Relaxed structures: Fd-3m ZrW2(110) on I-42d CuAlS2(110)

2 cells of ZrW2(110) on 2 of CuAlS2(110), with [001] along [1-10]; the film is strained by −1.9% and −2.9% in the plane and +1.7% along its normal. The learned potential PET-MAD placed the film on the substrate, for up to three pairs of terminations. DFT then relaxed up to 6 Å on each side of the interface, with the rest of the substrate held and the rest of the film rigid, and the same atoms of each slab alone.

The interface (20 Al, 20 Cu, 40 S, 40 W and 20 Zr atoms), relaxed in r2SCAN+rVV10:
140
Lattice="4.3384 6.0726 0 -8.5 6.0726 0 0 0 44.8" pbc="T T F"
S -7.418 5.329 6.751
S -0.998 5.329 6.751
S -3.199 2.352 7.124
S -5.279 8.424 7.124
Al -1.331 3.421 7.673
Cu -5.635 6.247 7.662
Cu 0.784 6.247 7.662
Al -3.411 9.493 7.673
Cu -1.886 5.835 8.772
Cu -3.966 11.908 8.772
S 0.036 2.184 8.932
S -2.045 8.257 8.932
Al 2.129 3.019 8.954
S -4.165 5.283 9.024
S 2.254 5.283 9.024
Al 0.048 9.092 8.954
Cu -1.04 3.022 10.779
S -7.402 5.323 10.848
S -0.983 5.323 10.848
Al -5.267 6.083 10.82
Al 1.153 6.083 10.82
S -5.289 8.342 10.819
S 1.13 8.342 10.819
Cu -3.121 9.095 10.779
Al 0 0 12.692
S 0.008 2.257 12.716
Cu -4.25 3.036 12.692
Cu 2.169 3.036 12.692
S -4.214 5.333 12.667
S 2.205 5.333 12.667
Al -2.081 6.073 12.692
S -2.073 8.33 12.716
S -1.033 5.293 14.533
S -3.114 11.366 14.533
S -3.173 2.297 14.582
Al -1.04 3.036 14.557
Cu -5.29 6.073 14.557
Cu 1.129 6.073 14.557
S -5.254 8.37 14.582
Al -3.121 9.109 14.557
Cu 0 0 16.423
S 0.036 2.297 16.398
Al -4.25 3.036 16.423
Al 2.169 3.036 16.423
S -4.242 5.293 16.448
S 2.177 5.293 16.448
Cu -2.081 6.073 16.423
S -2.045 8.37 16.398
Cu -1.04 3.036 18.289
S -7.423 5.333 18.313
S -1.004 5.333 18.313
Al -5.29 6.073 18.289
Al 1.129 6.073 18.289
S -5.283 8.33 18.264
S 1.136 8.33 18.264
Cu -3.121 9.109 18.289
Al 0.007 0.052 20.136
S 0.082 2.292 20.144
Cu -4.302 3.085 20.097
S 2.252 5.283 20.107
S -2.094 8.332 20.143
S -4.26 5.368 20.174
Al -2.103 6.064 20.159
Cu -6.228 9.052 20.256
Cu 1.057 6.071 21.844
S -3.05 2.269 21.854
Al -3.241 9.118 21.934
Al -0.954 3.09 21.98
S -1.087 5.32 22.003
S -3.124 11.393 22.003
Cu -5.27 6.064 22.201
S -5.312 8.387 22.251
S -1.886 8.328 23.528
S 0.336 2.428 23.809
S -3.9 5.148 23.859
Al 0.291 8.738 23.854
Cu -4.236 11.331 23.985
S 1.289 5.667 24.13
Al -5.8 8.924 24.611
W -1.664 1.6 24.791
W -6.076 4.65 24.814
Cu -1.851 5.901 24.839
W -1.687 8.378 26.026
Zr -0.023 3.909 26.074
W 2.655 5.278 26.076
Zr -7.57 6.842 26.132
Zr -4.334 6.807 26.137
W 0.424 6.905 26.083
W -3.822 9.838 26.109
Zr -3.266 3.824 26.232
W -1.695 1.574 27.401
W -5.95 4.59 27.444
W -1.651 6.124 27.432
W -5.949 9.125 27.403
W 0.439 2.324 28.813
W -1.668 3.846 28.826
W -3.805 5.358 28.835
Zr 1.02 5.374 28.806
W -5.946 6.865 28.814
Zr -3.245 8.377 28.823
Zr -0.052 8.37 28.826
Zr -4.303 11.403 28.8
W -1.712 1.561 30.182
W -5.965 4.593 30.195
W -1.661 6.112 30.224
W -5.915 9.148 30.207
Zr -3.292 3.839 31.577
Zr -0.082 3.84 31.576
W 2.609 5.357 31.576
Zr -7.542 6.875 31.577
Zr -4.332 6.877 31.576
W 0.482 6.875 31.577
W -1.641 8.394 31.576
W -3.768 9.911 31.577
W -1.711 1.558 32.942
W -5.961 4.595 32.942
W -1.662 6.121 32.935
W -5.912 9.158 32.935
W 0.462 2.332 34.309
W -1.678 3.862 34.311
Zr 0.998 5.348 34.329
W -3.789 5.368 34.309
W -5.928 6.898 34.311
Zr -3.252 8.384 34.329
Zr -0.049 8.373 34.318
Zr -4.299 11.409 34.318
W -1.709 1.558 35.632
W -5.959 4.594 35.632
W -1.648 6.13 35.756
W -5.899 9.167 35.756
Zr -3.322 3.784 36.923
Zr -0.108 3.801 36.943
Zr -7.572 6.82 36.923
Zr -4.358 6.837 36.943
W 2.608 5.32 37.064
W 0.457 6.855 37.069
W -1.642 8.356 37.064
W -3.793 9.891 37.069
W -1.684 1.586 38.131
W -5.934 4.622 38.131

The strained slab of Fd-3m ZrW2(110) alone (40 W and 20 Zr atoms), relaxed in r2SCAN+rVV10:
60
Lattice="4.3384 6.0726 0 -8.5 6.0726 0 0 0 26.88" pbc="T T F"
W -1.705 1.56 6.819
W -5.955 4.596 6.819
W 2.592 5.312 7.941
W 0.451 6.842 7.94
W -1.657 8.348 7.942
W -3.799 9.879 7.941
Zr -3.345 3.758 8.023
Zr -0.11 3.793 7.964
Zr -7.595 6.794 8.023
Zr -4.36 6.829 7.964
W -1.665 6.109 9.246
W -5.915 9.146 9.246
W -1.721 1.539 9.362
W -5.971 4.575 9.362
W 0.436 2.307 10.684
W -1.693 3.829 10.684
W -3.814 5.344 10.684
Zr 0.988 5.331 10.664
W -5.943 6.865 10.684
Zr -3.262 8.368 10.664
Zr -0.062 8.354 10.681
Zr -4.312 11.39 10.681
W -1.721 1.54 12.073
W -5.971 4.576 12.073
W -1.673 6.099 12.065
W -5.923 9.136 12.065
Zr -3.3 3.822 13.441
Zr -0.09 3.824 13.44
W 2.601 5.341 13.441
Zr -7.55 6.859 13.441
Zr -4.34 6.86 13.44
W 0.474 6.858 13.441
W -1.649 8.377 13.441
W -3.776 9.895 13.441
W -1.72 1.542 14.806
W -5.97 4.578 14.806
W -1.67 6.105 14.799
W -5.92 9.141 14.799
W 0.453 2.315 16.173
W -1.686 3.845 16.175
Zr 0.989 5.331 16.193
W -3.797 5.351 16.173
W -5.936 6.881 16.175
Zr -3.261 8.367 16.193
Zr -0.058 8.356 16.183
Zr -4.308 11.393 16.183
W -1.718 1.541 17.497
W -5.968 4.577 17.497
W -1.657 6.114 17.62
W -5.907 9.15 17.62
Zr -3.33 3.768 18.788
Zr -0.117 3.784 18.808
Zr -7.58 6.804 18.788
Zr -4.367 6.821 18.808
W 2.599 5.303 18.928
W 0.449 6.838 18.934
W -1.651 8.339 18.928
W -3.801 9.875 18.934
W -1.693 1.569 19.995
W -5.943 4.605 19.995

The interface (20 Al, 20 Cu, 40 S, 40 W and 20 Zr atoms), relaxed in r2SCAN+rVV10:
140
Lattice="4.3384 6.0726 0 -8.5 6.0726 0 0 0 44.8" pbc="T T F"
S -7.418 5.329 6.813
S -0.998 5.329 6.813
S -3.199 2.352 7.186
S -5.279 8.424 7.186
Al -1.331 3.421 7.734
Cu -5.635 6.247 7.724
Cu 0.784 6.247 7.724
Al -3.411 9.493 7.734
Cu -1.886 5.835 8.834
Cu -3.966 11.908 8.834
S 0.036 2.184 8.994
Al 2.129 3.019 9.015
S -2.045 8.257 8.994
Al 0.048 9.092 9.015
S -4.165 5.283 9.086
S 2.254 5.283 9.086
Cu -1.04 3.022 10.841
Cu -3.121 9.095 10.841
S -7.402 5.323 10.91
S -0.983 5.323 10.91
Al -5.267 6.083 10.882
Al 1.153 6.083 10.882
S -5.289 8.342 10.881
S 1.13 8.342 10.881
S -4.214 5.333 12.729
S 2.205 5.333 12.729
Al 0 0 12.753
S 0.008 2.257 12.778
Cu -4.25 3.036 12.753
Cu 2.169 3.036 12.753
Al -2.081 6.073 12.753
S -2.073 8.33 12.778
S -3.173 2.297 14.644
Al -1.04 3.036 14.619
S -1.033 5.293 14.595
Cu -5.29 6.073 14.619
Cu 1.129 6.073 14.619
S -5.254 8.37 14.644
Al -3.121 9.109 14.619
S -3.114 11.366 14.595
Cu 0 0 16.485
S 0.036 2.297 16.46
Al -4.25 3.036 16.485
Al 2.169 3.036 16.485
S -4.242 5.293 16.51
S 2.177 5.293 16.51
Cu -2.081 6.073 16.485
S -2.045 8.37 16.46
S -5.283 8.33 18.326
S 1.136 8.33 18.326
Cu -1.04 3.036 18.351
S -7.423 5.333 18.375
S -1.004 5.333 18.375
Al -5.29 6.073 18.351
Al 1.129 6.073 18.351
Cu -3.121 9.109 18.351
Al -0.003 0.056 20.184
S -0.001 2.297 20.244
Cu -4.264 3.088 20.179
S 2.241 5.284 20.159
S -4.236 5.364 20.229
S -2.056 8.301 20.219
Cu -6.322 9.059 20.248
Al -2.077 6.028 20.256
Al -3.269 9.149 21.908
S -7.369 5.316 21.956
Cu 1.102 6.012 21.951
S 1.217 8.294 21.963
S -1.068 5.275 22.136
Al -0.986 2.999 22.169
S -5.34 8.407 22.208
Cu -5.159 6.112 22.264
S -2.307 8.484 23.831
Al 0.047 8.82 23.807
S 0.265 2.216 23.899
S -3.979 5.084 23.938
Cu -4.149 11.477 23.877
S 1.421 5.471 24.143
Al -5.783 9.111 24.447
Cu -1.617 5.856 24.629
W 0.75 6.938 25.947
W -3.504 9.849 25.898
Zr 0.164 3.859 26.013
W 2.922 5.311 26.005
Zr -7.348 6.825 26.005
Zr -4.104 6.759 26.002
Zr -3.068 3.819 26.147
W -1.367 8.303 26.064
W -5.673 9.08 27.237
W -1.474 1.481 27.347
W -5.764 4.505 27.326
W -1.409 6.066 27.321
W 0.68 2.261 28.682
W -1.44 3.785 28.704
W -3.587 5.285 28.715
Zr 1.244 5.294 28.689
W -5.709 6.808 28.661
Zr -3.018 8.315 28.691
Zr 0.194 8.321 28.735
Zr -4.062 11.338 28.686
W -1.472 1.485 30.086
W -5.732 4.528 30.087
W -1.427 6.042 30.095
W -5.682 9.078 30.062
Zr -3.06 3.766 31.458
Zr 0.15 3.767 31.457
W 2.841 5.284 31.457
Zr -7.31 6.802 31.458
Zr -4.1 6.803 31.457
W 0.714 6.802 31.458
W -1.409 8.32 31.457
W -3.536 9.838 31.458
W -1.478 1.489 32.826
W -5.728 4.525 32.826
W -1.433 6.044 32.826
W -5.683 9.08 32.826
W 0.672 2.245 34.186
W -1.452 3.765 34.187
W -3.578 5.282 34.186
Zr 1.232 5.278 34.209
W -5.702 6.801 34.187
Zr -3.018 8.314 34.209
Zr 0.198 8.324 34.208
Zr -4.052 11.36 34.208
W -1.478 1.482 35.564
W -5.728 4.519 35.564
W -1.427 6.045 35.563
W -5.677 9.082 35.563
Zr -3.069 3.743 36.862
Zr 0.169 3.78 36.863
Zr -7.319 6.779 36.862
Zr -4.082 6.816 36.863
W 2.846 5.276 37.019
W 0.721 6.795 37.015
W -1.404 8.312 37.019
W -3.529 9.832 37.015
W -1.356 1.651 38.067
W -5.606 4.687 38.067
W -1.546 5.871 38.069
W -5.796 8.908 38.069

The strained slab of Fd-3m ZrW2(110) alone (40 W and 20 Zr atoms), relaxed in r2SCAN+rVV10:
60
Lattice="4.3384 6.0726 0 -8.5 6.0726 0 0 0 25.6" pbc="T T F"
Zr -3.102 3.687 6.803
Zr 0.201 3.819 6.802
W 2.844 5.271 6.754
Zr -7.352 6.724 6.803
W 0.719 6.789 6.754
Zr -4.049 6.855 6.802
W -1.406 8.307 6.754
W -3.531 9.825 6.754
W -1.474 1.474 8.043
W -5.724 4.51 8.043
W -1.426 6.032 8.043
W -5.677 9.069 8.043
W 0.674 2.235 9.418
W -1.451 3.753 9.418
W -3.576 5.271 9.418
Zr 1.252 5.29 9.42
W -5.701 6.789 9.418
Zr -2.998 8.327 9.42
Zr 0.185 8.288 9.42
Zr -4.065 11.325 9.42
W -1.471 1.478 10.822
W -5.721 4.515 10.822
W -1.431 6.028 10.821
W -5.681 9.064 10.821
Zr -3.056 3.753 12.188
Zr 0.154 3.754 12.188
W 2.845 5.271 12.188
Zr -7.306 6.789 12.188
Zr -4.096 6.79 12.188
W 0.718 6.789 12.188
W -1.406 8.308 12.188
W -3.532 9.825 12.188
W -1.474 1.476 13.557
W -5.725 4.513 13.557
W -1.43 6.031 13.557
W -5.68 9.067 13.557
W 0.676 2.233 14.917
W -1.448 3.752 14.918
W -3.574 5.269 14.917
Zr 1.236 5.265 14.94
W -5.698 6.788 14.918
Zr -3.014 8.302 14.94
Zr 0.202 8.311 14.938
Zr -4.048 11.347 14.938
W -1.474 1.469 16.295
W -5.724 4.506 16.295
W -1.423 6.032 16.294
W -5.673 9.069 16.294
Zr -3.065 3.73 17.593
Zr 0.172 3.767 17.594
Zr -7.315 6.766 17.593
Zr -4.078 6.803 17.594
W 0.725 6.782 17.746
W -3.525 9.819 17.746
W 2.849 5.263 17.75
W -1.401 8.3 17.75
W -1.352 1.638 18.798
W -5.602 4.674 18.798
W -1.542 5.858 18.799
W -5.792 8.895 18.799

The interface (20 Al, 20 Cu, 40 S, 40 W and 20 Zr atoms), relaxed in r2SCAN+rVV10:
140
Lattice="4.3384 6.0726 0 -8.5 6.0726 0 0 0 44.8" pbc="T T F"
S -7.418 5.329 6.881
S -0.998 5.329 6.881
S -3.199 2.352 7.254
S -5.279 8.424 7.254
Al -1.331 3.421 7.803
Cu -5.635 6.247 7.792
Cu 0.784 6.247 7.792
Al -3.411 9.493 7.803
Cu -1.886 5.835 8.902
Cu -3.966 11.908 8.902
S 0.036 2.184 9.063
Al 2.129 3.019 9.084
S -2.045 8.257 9.063
Al 0.048 9.092 9.084
S -4.165 5.283 9.154
S 2.254 5.283 9.154
Cu -1.04 3.022 10.909
Al -5.267 6.083 10.95
Al 1.153 6.083 10.95
S -5.289 8.342 10.949
S 1.13 8.342 10.949
Cu -3.121 9.095 10.909
S -7.402 5.323 10.978
S -0.983 5.323 10.978
Al 0 0 12.822
S 0.008 2.257 12.846
Cu -4.25 3.036 12.822
Cu 2.169 3.036 12.822
S -4.214 5.333 12.797
S 2.205 5.333 12.797
Al -2.081 6.073 12.822
S -2.073 8.33 12.846
S -3.173 2.297 14.712
Al -1.04 3.036 14.687
S -1.033 5.293 14.663
Cu -5.29 6.073 14.687
Cu 1.129 6.073 14.687
S -5.254 8.37 14.712
Al -3.121 9.109 14.687
S -3.114 11.366 14.663
S 0.036 2.297 16.529
S -2.045 8.37 16.529
Cu 0 0 16.553
Al -4.25 3.036 16.553
Al 2.169 3.036 16.553
S -4.242 5.293 16.578
S 2.177 5.293 16.578
Cu -2.081 6.073 16.553
Cu -1.04 3.036 18.419
S -7.423 5.333 18.444
S -1.004 5.333 18.444
Al -5.29 6.073 18.419
Al 1.129 6.073 18.419
S -5.283 8.33 18.394
S 1.136 8.33 18.394
Cu -3.121 9.109 18.419
S -4.19 5.258 20.202
S -0.041 2.24 20.276
Cu 2.111 3.027 20.282
S 2.187 5.324 20.286
Al -2.067 6.025 20.311
S -2.024 8.275 20.272
Al -4.16 12.113 20.314
Cu 0.153 9.03 20.38
Cu -5.415 6.089 21.95
Al -3.146 9.063 22.041
Al -1.125 2.991 22.129
S -5.264 8.346 22.144
S -1.034 5.257 22.192
Cu 1.128 6.046 22.221
S -3.155 11.289 22.151
S 1.103 8.31 22.355
S 0.221 1.892 23.543
S -4.094 5.283 23.578
S -2.127 8.459 24.003
S 1.872 5.016 24.143
Al -5.729 8.868 24.337
Al -4.247 3.06 24.362
Cu -1.56 6.111 24.405
Cu 3.599 6.216 24.885
W 0.812 6.617 25.635
W -3.425 9.769 25.723
W 0.525 2.356 25.79
W -3.703 5.419 25.79
Zr -1.957 7.586 26.942
W -1.53 1.527 27.047
W -3.615 3.028 26.988
Zr -0.979 4.582 27.031
Zr 2.315 4.58 27.004
W -5.756 4.556 27.051
W -7.84 6.11 27.06
Zr -5.202 7.637 27.061
W 0.644 2.315 28.44
W -3.606 5.321 28.429
W 0.66 6.825 28.363
W -3.574 9.879 28.388
Zr -2.037 3.03 29.773
W 0.665 4.578 29.774
Zr -6.275 6.075 29.785
W -1.466 6.088 29.77
Zr 3.346 6.089 29.768
W -3.582 7.604 29.773
W -5.706 9.13 29.782
Zr -0.903 9.107 29.76
W 0.639 2.285 31.158
W -3.611 5.321 31.158
W 0.683 6.839 31.158
W -3.567 9.875 31.158
W -1.507 1.525 32.526
W -3.631 3.043 32.526
W -5.757 4.561 32.526
Zr -0.943 4.561 32.526
Zr 2.267 4.563 32.525
W -7.881 6.08 32.526
Zr -5.193 7.598 32.526
Zr -1.983 7.599 32.525
W 0.639 2.283 33.878
W -3.611 5.32 33.878
W 0.685 6.84 33.879
W -3.565 9.877 33.879
Zr -2.036 3.029 35.268
W 0.665 4.561 35.271
Zr -6.286 6.065 35.268
W -1.462 6.078 35.27
Zr 3.362 6.091 35.266
W -3.585 7.597 35.271
W -5.712 9.114 35.27
Zr -0.888 9.127 35.266
W 0.644 2.283 36.684
W -3.606 5.319 36.684
W 0.689 6.836 36.682
W -3.561 9.873 36.682
Zr -0.964 4.533 37.836
Zr 2.291 4.592 37.836
Zr -5.214 7.569 37.836
Zr -1.959 7.628 37.836
W -1.499 1.52 37.913
W -3.621 3.04 37.911
W -5.749 4.557 37.913
W -7.871 6.076 37.911

The strained slab of Fd-3m ZrW2(110) alone (40 W and 20 Zr atoms), relaxed in r2SCAN+rVV10:
60
Lattice="4.3384 6.0726 0 -8.5 6.0726 0 0 0 25.6" pbc="T T F"
W 0.705 2.269 6.77
W -3.545 5.306 6.77
W 0.579 6.585 6.77
W -3.671 9.621 6.77
W -1.527 1.391 7.858
W -3.652 2.909 7.858
W -5.777 4.427 7.858
W -7.902 5.945 7.858
Zr -0.967 4.422 7.971
Zr 2.25 4.432 7.971
Zr -5.216 7.458 7.971
Zr -2 7.469 7.971
W 0.622 2.153 9.283
W -3.628 5.189 9.283
W 0.662 6.702 9.283
W -3.588 9.738 9.283
Zr -2.052 2.903 10.645
Zr -6.302 5.939 10.645
Zr 3.336 5.952 10.644
Zr -0.914 8.988 10.644
W 0.642 4.428 10.685
W -1.483 5.946 10.685
W -3.608 7.464 10.685
W -5.733 8.982 10.685
W 0.62 2.151 12.044
W -3.631 5.187 12.044
W 0.663 6.705 12.044
W -3.587 9.741 12.044
W -1.527 1.39 13.412
W -3.651 2.909 13.412
W -5.777 4.427 13.412
Zr -0.963 4.427 13.412
Zr 2.247 4.428 13.411
W -7.901 5.945 13.412
Zr -5.213 7.463 13.412
Zr -2.003 7.465 13.411
W 0.62 2.149 14.764
W -3.63 5.185 14.764
W 0.665 6.706 14.765
W -3.585 9.742 14.765
Zr -2.055 2.894 16.154
W 0.645 4.426 16.157
Zr -6.305 5.931 16.154
W -1.482 5.944 16.156
Zr 3.342 5.957 16.152
W -3.605 7.462 16.157
W -5.732 8.98 16.156
Zr -0.908 8.993 16.152
W 0.625 2.148 17.57
W -3.625 5.184 17.57
W 0.669 6.702 17.569
W -3.581 9.738 17.569
Zr -0.983 4.399 18.722
Zr 2.272 4.457 18.722
Zr -5.233 7.435 18.722
Zr -1.979 7.494 18.722
W -1.519 1.386 18.8
W -3.641 2.905 18.797
W -5.769 4.422 18.8
W -7.891 5.942 18.797
